Relaxed structures from a DFT study of Sn on Si's site at the 30° Shockley partial in Si (Fd-3m)

They can include metastable forms and reference structures, such as a clean host or a free molecule. Learned potentials proposed many of the starting structures, and made any amorphous part.

The defect in the dipole's cell (Si575Sn, charge +2), relaxed in r2SCAN:
576
Lattice="20.5541 -18.8822 0.9265 19.5229 18.8822 -0.7957 0 0 15.3992" pbc="T T T"
Si 11.994 9.022 -0.318
Si 27.568 9.825 -0.266
Si 16.498 5.887 -0.152
Si 25.382 6.673 -0.178
Si 25.361 9.023 -0.187
Si 14.233 9.804 -0.202
Si 14.263 12.172 -0.181
Si 16.55 3.529 -0.085
Si 23.226 3.53 -0.075
Si 23.171 5.884 -0.128
Si 18.724 6.665 -0.125
Si 18.705 9.024 -0.14
Si 20.929 9.805 -0.138
Si 20.939 12.164 -0.107
Si 23.158 12.95 -0.136
Si 16.503 12.951 -0.117
Si 23.198 15.307 -0.065
Si 21.017 2.741 -0.049
Si 16.567 15.311 -0.036
Si 18.806 16.105 -0.017
Si 12.377 -0.411 0.141
Si 18.913 -0.398 0.081
Si 14.551 0.387 0.068
Si 21.119 0.385 0.059
Si 25.755 -2.743 0.246
Si 12.422 -2.778 0.266
Si 28.067 -6.699 0.4
Si 10.288 -6.034 0.436
Si 10.283 -3.726 0.435
Sn 30.345 -3.429 0.408
Si 30.324 -6.001 0.506
Si 8.048 -6.725 0.553
Si 5.88 -2.771 0.667
Si 5.956 -0.391 0.845
Si 32.778 -2.666 0.861
Si 3.789 0.411 0.941
Si 39.556 -0.41 1.07
Si 37.364 0.396 1.127
Si 4.067 2.764 1.167
Si 6.334 3.529 1.244
Si 32.864 -0.34 1.303
Si 6.378 5.893 1.322
Si 33.12 3.607 1.44
Si 33.136 5.946 1.486
Si 8.627 6.643 1.521
Si 28.702 6.718 1.609
Si 28.688 9.056 1.631
Si 10.886 9.81 1.596
Si 9.186 -0.623 1.714
Si 10.95 2.694 1.68
Si 30.911 2.867 1.656
Si 13.136 5.876 1.681
Si 26.504 5.9 1.735
Si 15.357 9.027 1.737
Si 24.252 9.801 1.747
Si 24.35 2.746 1.849
Si 13.174 3.513 1.762
Si 26.548 3.547 1.786
Si 19.841 5.881 1.808
Si 15.366 6.665 1.758
Si 22.058 6.663 1.797
Si 22.037 9.018 1.784
Si 17.588 9.807 1.781
Si 17.608 12.168 1.812
Si 24.254 12.151 1.772
Si 19.836 12.952 1.826
Si 24.479 0.391 1.935
Si 17.678 2.744 1.862
Si 19.896 3.525 1.866
Si 19.894 15.31 1.904
Si 22.116 16.107 1.881
Si 15.595 -0.401 2.042
Si 22.273 -0.4 1.975
Si 28.819 -0.349 1.957
Si 11.246 0.369 2.038
Si 17.801 0.389 2.003
Si 17.968 -16.116 2.104
Si 20.191 -15.321 2.082
Si 20.176 -3.535 2.112
Si 15.724 -2.756 2.129
Si 22.393 -2.754 2.117
Si 20.244 -12.962 2.159
Si 15.825 -12.159 2.211
Si 22.473 -12.18 2.172
Si 15.825 -9.809 2.235
Si 22.489 -9.819 2.202
Si 18.041 -9.028 2.198
Si 24.721 -9.042 2.246
Si 18.017 -6.673 2.183
Si 24.711 -6.677 2.222
Si 13.571 -5.906 2.245
Si 20.235 -5.892 2.172
Si 13.525 -3.552 2.193
Si 26.871 -3.526 2.232
Si 26.944 -5.893 2.3
Si 9.17 -2.882 2.326
Si 30.901 0.606 2.269
Si 29.202 -9.859 2.404
Si 11.389 -9.065 2.351
Si 11.375 -6.727 2.372
Si 29.048 -2.649 2.423
Si 31.461 -6.702 2.48
Si 6.942 -5.955 2.496
Si 6.962 -3.616 2.544
Si 33.704 -5.915 2.661
Si 7.257 0.368 2.696
Si 33.798 -3.551 2.777
Si 36.048 -2.778 2.84
Si 2.721 -0.406 2.859
Si 0.528 0.399 2.916
Si 36.302 -0.42 3.05
Si 34.145 0.406 3.155
Si 7.479 2.706 3.152
Si 34.21 2.779 3.323
Si 32.031 6.717 3.429
Si 9.749 3.431 3.538
Si 29.795 3.716 3.545
Si 9.754 5.821 3.479
Si 29.79 6.025 3.545
Si 12 9.008 3.543
Si 11.992 6.633 3.585
Si 27.582 9.811 3.583
Si 14.316 2.734 3.728
Si 27.647 2.788 3.722
Si 16.493 5.883 3.699
Si 23.181 5.884 3.719
Si 18.719 6.664 3.725
Si 25.392 6.676 3.668
Si 18.705 9.023 3.709
Si 25.367 9.027 3.661
Si 14.233 9.806 3.653
Si 20.929 9.806 3.711
Si 14.254 12.176 3.677
Si 20.945 12.166 3.741
Si 16.497 12.949 3.741
Si 23.167 12.952 3.712
Si 27.691 0.428 3.848
Si 21.025 2.742 3.799
Si 16.542 3.524 3.766
Si 23.234 3.528 3.772
Si 16.575 15.308 3.838
Si 23.22 15.311 3.78
Si 18.805 16.105 3.847
Si 18.954 -0.396 3.918
Si 25.524 -0.397 3.908
Si 14.438 0.384 3.949
Si 21.16 0.388 3.896
Si 21.279 -16.116 4.004
Si 23.52 -15.322 4.023
Si 19.055 -2.751 4.027
Si 12.225 -0.428 4.047
Si 16.892 -15.309 4.052
Si 16.924 -12.954 4.12
Si 23.58 -12.961 4.101
Si 19.142 -12.171 4.092
Si 19.149 -9.814 4.121
Si 21.372 -9.034 4.123
Si 21.352 -6.676 4.106
Si 16.904 -5.894 4.108
Si 23.577 -5.899 4.132
Si 16.847 -3.54 4.053
Si 23.507 -3.541 4.073
Si 12.415 -2.774 4.123
Si 25.72 -2.748 4.113
Si 25.821 -12.188 4.163
Si 12.51 -9.834 4.248
Si 25.846 -9.82 4.184
Si 14.715 -9.03 4.169
Si 14.693 -6.68 4.158
Si 28.086 -9.043 4.3
Si 28.093 -6.663 4.251
Si 10.245 -5.914 4.292
Si 30.33 -5.841 4.344
Si 10.224 -3.554 4.298
Si 30.342 -3.449 4.313
Si 8.045 -6.724 4.405
Si 5.921 -2.79 4.51
Si 6.135 -0.428 4.633
Si 32.634 -2.729 4.662
Si 3.927 0.393 4.745
Si 30.94 0.609 4.723
Si 32.994 -0.401 5.037
Si 39.501 -0.409 4.963
Si 37.307 0.397 5.033
Si 4.087 2.757 5.006
Si 6.349 3.521 5.077
Si 6.388 5.889 5.162
Si 33.135 3.616 5.263
Si 33.142 5.952 5.333
Si 30.934 2.863 5.376
Si 8.633 6.645 5.365
Si 10.877 9.839 5.429
Si 10.922 2.679 5.546
Si 13.129 5.86 5.538
Si 28.698 6.723 5.507
Si 28.688 9.059 5.505
Si 13.16 3.494 5.619
Si 26.537 3.56 5.643
Si 26.497 5.91 5.596
Si 15.361 6.656 5.61
Si 22.06 6.664 5.642
Si 15.357 9.02 5.586
Si 22.036 9.018 5.632
Si 17.589 9.8 5.632
Si 24.251 9.799 5.595
Si 24.25 12.148 5.626
Si 28.988 -0.359 5.688
Si 17.682 2.745 5.707
Si 24.342 2.748 5.708
Si 19.898 3.526 5.712
Si 19.843 5.882 5.655
Si 17.612 12.161 5.66
Si 19.841 12.949 5.673
Si 22.131 16.108 5.724
Si 15.63 -0.402 5.846
Si 17.826 0.391 5.823
Si 24.442 0.392 5.828
Si 19.908 15.308 5.752
Si 20.186 -15.319 5.94
Si 22.244 -0.4 5.853
Si 17.96 -16.116 5.966
Si 20.241 -12.96 6.012
Si 22.47 -12.174 6.025
Si 18.041 -9.027 6.05
Si 18.014 -6.673 6.037
Si 20.231 -5.893 6.025
Si 13.531 -3.556 6.041
Si 20.166 -3.537 5.969
Si 15.729 -2.756 5.969
Si 22.378 -2.755 5.975
Si 11.09 0.349 5.987
Si 15.829 -12.155 6.057
Si 15.825 -9.806 6.086
Si 22.491 -9.813 6.052
Si 24.724 -9.034 6.097
Si 24.717 -6.67 6.071
Si 13.576 -5.909 6.087
Si 26.951 -5.88 6.146
Si 26.917 -3.512 6.059
Si 11.389 -9.067 6.176
Si 11.378 -6.73 6.173
Si 29.155 -2.691 6.151
Si 29.204 -9.854 6.251
Si 31.446 -6.658 6.312
Si 9.146 -2.872 6.303
Si 6.936 -5.957 6.351
Si 6.946 -3.62 6.423
Si 33.691 -5.9 6.518
Si 33.733 -3.53 6.609
Si 7.093 0.398 6.647
Si 35.997 -2.767 6.679
Si 2.785 -0.405 6.657
Si 0.59 0.4 6.728
Si 36.158 -0.403 6.94
Si 9.143 -0.62 6.958
Si 7.451 2.726 7.022
Si 33.948 0.42 7.054
Si 34.161 2.782 7.175
Si 9.747 5.83 7.331
Si 32.032 6.718 7.278
Si 9.734 3.442 7.393
Si 29.853 3.547 7.379
Si 29.832 5.907 7.388
Si 11.985 6.647 7.429
Si 11.993 9.027 7.38
Si 27.568 9.827 7.433
Si 16.499 5.886 7.548
Si 25.379 6.68 7.522
Si 25.36 9.028 7.513
Si 14.232 9.808 7.497
Si 14.257 12.177 7.519
Si 27.85 0.423 7.624
Si 14.332 2.73 7.574
Si 27.66 2.77 7.553
Si 16.55 3.529 7.614
Si 23.223 3.532 7.623
Si 23.17 5.886 7.571
Si 18.725 6.664 7.575
Si 18.707 9.022 7.56
Si 20.93 9.804 7.562
Si 20.941 12.162 7.593
Si 23.159 12.949 7.564
Si 16.499 12.951 7.582
Si 23.204 15.306 7.635
Si 25.636 -0.394 7.723
Si 21.015 2.743 7.65
Si 16.562 15.311 7.663
Si 18.804 16.106 7.682
Si 21.295 -16.114 7.847
Si 12.378 -0.412 7.84
Si 18.91 -0.398 7.78
Si 14.552 0.384 7.768
Si 21.115 0.388 7.757
Si 16.863 -15.319 7.905
Si 23.533 -15.323 7.863
Si 23.586 -12.962 7.945
Si 19.134 -12.176 7.943
Si 16.833 -3.538 7.906
Si 23.528 -3.535 7.91
Si 19.039 -2.752 7.879
Si 25.754 -2.746 7.944
Si 16.913 -12.96 7.972
Si 25.828 -12.193 8.008
Si 19.149 -9.817 7.97
Si 25.849 -9.823 8.031
Si 14.709 -9.034 8.02
Si 21.373 -9.034 7.973
Si 14.682 -6.683 8.012
Si 21.356 -6.675 7.954
Si 16.893 -5.893 7.96
Si 23.582 -5.895 7.98
Si 12.422 -2.778 7.966
Si 12.494 -9.818 8.099
Si 28.087 -9.042 8.148
Si 28.09 -6.661 8.099
Si 10.289 -6.034 8.135
Si 10.283 -3.725 8.135
Si 30.332 -3.447 8.14
Si 30.326 -5.839 8.201
Si 8.048 -6.724 8.252
Si 5.884 -2.771 8.367
Si 32.602 -2.718 8.535
Si 5.957 -0.39 8.544
Si 3.792 0.413 8.641
Si 39.555 -0.409 8.77
Si 37.362 0.396 8.828
Si 4.069 2.766 8.867
Si 6.335 3.532 8.942
Si 32.823 -0.378 8.989
Si 6.38 5.896 9.021
Si 33.117 3.608 9.139
Si 33.136 5.947 9.186
Si 8.629 6.647 9.219
Si 28.701 6.721 9.308
Si 28.688 9.058 9.33
Si 10.878 9.836 9.279
Si 9.187 -0.624 9.414
Si 10.95 2.693 9.379
Si 30.907 2.876 9.351
Si 13.138 5.872 9.375
Si 26.502 5.906 9.432
Si 15.357 9.029 9.435
Si 24.252 9.802 9.448
Si 24.346 2.749 9.546
Si 13.175 3.51 9.459
Si 26.543 3.555 9.477
Si 19.841 5.881 9.509
Si 15.366 6.665 9.457
Si 22.058 6.664 9.498
Si 22.037 9.018 9.485
Si 17.589 9.806 9.48
Si 17.607 12.167 9.51
Si 24.254 12.151 9.473
Si 19.837 12.951 9.524
Si 28.829 -0.373 9.631
Si 24.473 0.393 9.627
Si 17.677 2.743 9.562
Si 19.895 3.525 9.567
Si 19.9 15.31 9.598
Si 22.121 16.108 9.577
Si 15.594 -0.402 9.742
Si 22.268 -0.399 9.671
Si 11.246 0.368 9.738
Si 17.8 0.39 9.703
Si 17.967 -16.117 9.804
Si 20.191 -15.321 9.782
Si 20.169 -3.536 9.809
Si 15.723 -2.756 9.83
Si 22.383 -2.754 9.809
Si 20.244 -12.962 9.858
Si 15.824 -12.159 9.911
Si 22.473 -12.18 9.872
Si 15.824 -9.809 9.935
Si 22.49 -9.819 9.9
Si 18.04 -9.029 9.897
Si 24.722 -9.041 9.945
Si 18.016 -6.674 9.882
Si 24.71 -6.678 9.92
Si 13.571 -5.906 9.945
Si 20.233 -5.893 9.871
Si 13.524 -3.552 9.894
Si 26.897 -3.527 9.908
Si 26.941 -5.89 9.996
Si 9.172 -2.882 10.027
Si 29.123 -2.703 9.976
Si 30.89 0.616 9.959
Si 29.203 -9.853 10.101
Si 11.388 -9.063 10.051
Si 11.374 -6.726 10.072
Si 31.451 -6.663 10.161
Si 6.943 -5.955 10.196
Si 6.964 -3.616 10.245
Si 33.699 -5.907 10.362
Si 33.746 -3.541 10.447
Si 7.259 0.368 10.395
Si 36.016 -2.776 10.52
Si 2.721 -0.406 10.557
Si 0.529 0.4 10.614
Si 36.29 -0.421 10.745
Si 34.122 0.381 10.842
Si 7.48 2.706 10.851
Si 34.2 2.762 11.016
Si 32.03 6.718 11.128
Si 9.749 3.432 11.236
Si 29.793 3.721 11.242
Si 9.754 5.822 11.176
Si 29.789 6.028 11.244
Si 12 9.009 11.222
Si 11.992 6.634 11.273
Si 14.231 9.81 11.349
Si 27.583 9.811 11.284
Si 14.316 2.735 11.427
Si 27.645 2.789 11.401
Si 16.493 5.883 11.398
Si 23.181 5.884 11.42
Si 18.719 6.664 11.425
Si 25.393 6.676 11.369
Si 18.705 9.023 11.408
Si 25.368 9.027 11.362
Si 20.928 9.807 11.411
Si 14.253 12.182 11.375
Si 20.945 12.166 11.439
Si 16.496 12.951 11.437
Si 23.167 12.952 11.411
Si 27.677 0.43 11.508
Si 21.025 2.742 11.499
Si 16.542 3.524 11.466
Si 23.234 3.528 11.472
Si 16.573 15.311 11.511
Si 23.22 15.311 11.479
Si 18.804 16.105 11.532
Si 18.954 -0.396 11.618
Si 25.514 -0.395 11.599
Si 14.438 0.384 11.649
Si 21.159 0.388 11.596
Si 21.28 -16.115 11.702
Si 16.884 -15.316 11.749
Si 23.52 -15.322 11.723
Si 19.055 -2.752 11.727
Si 12.225 -0.428 11.747
Si 16.92 -12.959 11.819
Si 23.58 -12.962 11.8
Si 19.139 -12.175 11.791
Si 19.147 -9.816 11.819
Si 21.371 -9.037 11.822
Si 21.35 -6.678 11.805
Si 16.904 -5.894 11.808
Si 23.575 -5.901 11.83
Si 16.846 -3.54 11.754
Si 23.503 -3.544 11.753
Si 12.414 -2.774 11.824
Si 25.714 -2.746 11.779
Si 25.821 -12.188 11.863
Si 12.509 -9.832 11.947
Si 25.846 -9.82 11.883
Si 14.715 -9.03 11.869
Si 14.693 -6.68 11.858
Si 28.092 -6.663 11.945
Si 30.341 -3.452 11.942
Si 28.086 -9.043 11.998
Si 10.245 -5.914 11.992
Si 30.329 -5.843 12.047
Si 10.224 -3.553 12
Si 8.046 -6.724 12.105
Si 5.921 -2.79 12.209
Si 6.136 -0.428 12.332
Si 32.626 -2.732 12.367
Si 3.927 0.392 12.444
Si 30.932 0.619 12.413
Si 32.979 -0.403 12.739
Si 39.498 -0.409 12.657
Si 37.303 0.396 12.726
Si 4.087 2.755 12.706
Si 6.348 3.519 12.776
Si 6.387 5.886 12.861
Si 33.134 3.616 12.957
Si 33.142 5.952 13.03
Si 30.933 2.868 13.074
Si 8.633 6.643 13.063
Si 10.886 9.815 13.115
Si 10.922 2.68 13.245
Si 13.127 5.865 13.233
Si 28.699 6.721 13.208
Si 28.688 9.058 13.205
Si 13.158 3.498 13.316
Si 26.542 3.55 13.337
Si 26.499 5.902 13.293
Si 15.36 6.657 13.308
Si 22.06 6.663 13.343
Si 15.355 9.021 13.283
Si 22.036 9.018 13.332
Si 17.588 9.802 13.33
Si 24.251 9.798 13.296
Si 24.249 12.148 13.326
Si 28.954 -0.315 13.351
Si 17.683 2.745 13.407
Si 24.344 2.747 13.406
Si 19.899 3.526 13.413
Si 19.843 5.882 13.355
Si 17.612 12.164 13.357
Si 19.84 12.95 13.371
Si 19.901 15.309 13.445
Si 22.126 16.108 13.42
Si 15.63 -0.401 13.547
Si 17.827 0.391 13.524
Si 24.441 0.392 13.526
Si 20.184 -15.32 13.638
Si 22.245 -0.401 13.552
Si 17.958 -16.117 13.662
Si 20.24 -12.961 13.711
Si 22.468 -12.176 13.724
Si 18.041 -9.027 13.749
Si 18.015 -6.673 13.737
Si 20.233 -5.893 13.724
Si 13.532 -3.556 13.742
Si 20.172 -3.537 13.666
Si 26.87 -3.514 13.729
Si 15.73 -2.756 13.67
Si 22.388 -2.756 13.669
Si 29.061 -2.638 13.686
Si 11.089 0.35 13.687
Si 15.829 -12.155 13.756
Si 15.825 -9.806 13.785
Si 22.489 -9.815 13.751
Si 24.722 -9.038 13.797
Si 24.715 -6.673 13.77
Si 13.576 -5.909 13.787
Si 26.949 -5.885 13.84
Si 29.203 -9.858 13.948
Si 11.389 -9.067 13.876
Si 11.378 -6.73 13.873
Si 31.459 -6.695 13.996
Si 9.144 -2.872 14.004
Si 6.936 -5.957 14.051
Si 6.944 -3.62 14.123
Si 33.694 -5.9 14.224
Si 33.775 -3.527 14.295
Si 7.092 0.397 14.347
Si 36.027 -2.766 14.362
Si 2.783 -0.405 14.355
Si 0.587 0.397 14.425
Si 36.16 -0.402 14.636
Si 9.142 -0.62 14.658
Si 33.954 0.432 14.743
Si 7.45 2.725 14.722
Si 34.164 2.79 14.869
Si 9.746 5.829 15.031
Si 32.032 6.716 14.977
Si 9.733 3.442 15.093
Si 29.855 3.542 15.083
Si 29.833 5.904 15.089
Si 11.986 6.644 15.129
Si 27.847 0.42 15.328
Si 14.33 2.734 15.274
Si 27.661 2.767 15.256
Si 25.634 -0.393 15.424
Si 21.291 -16.118 15.545
Si 16.866 -15.316 15.603
Si 23.528 -15.329 15.562
Si 23.58 -12.97 15.644
Si 19.136 -12.175 15.643
Si 16.838 -3.538 15.605
Si 23.53 -3.535 15.611
Si 19.047 -2.753 15.579
Si 16.914 -12.958 15.671
Si 25.82 -12.206 15.707
Si 19.15 -9.816 15.67
Si 25.836 -9.841 15.731
Si 14.709 -9.034 15.72
Si 21.374 -9.034 15.673
Si 14.683 -6.683 15.711
Si 21.358 -6.674 15.654
Si 16.894 -5.893 15.66
Si 23.584 -5.894 15.68
Si 12.495 -9.82 15.798
Si 28.07 -9.069 15.848
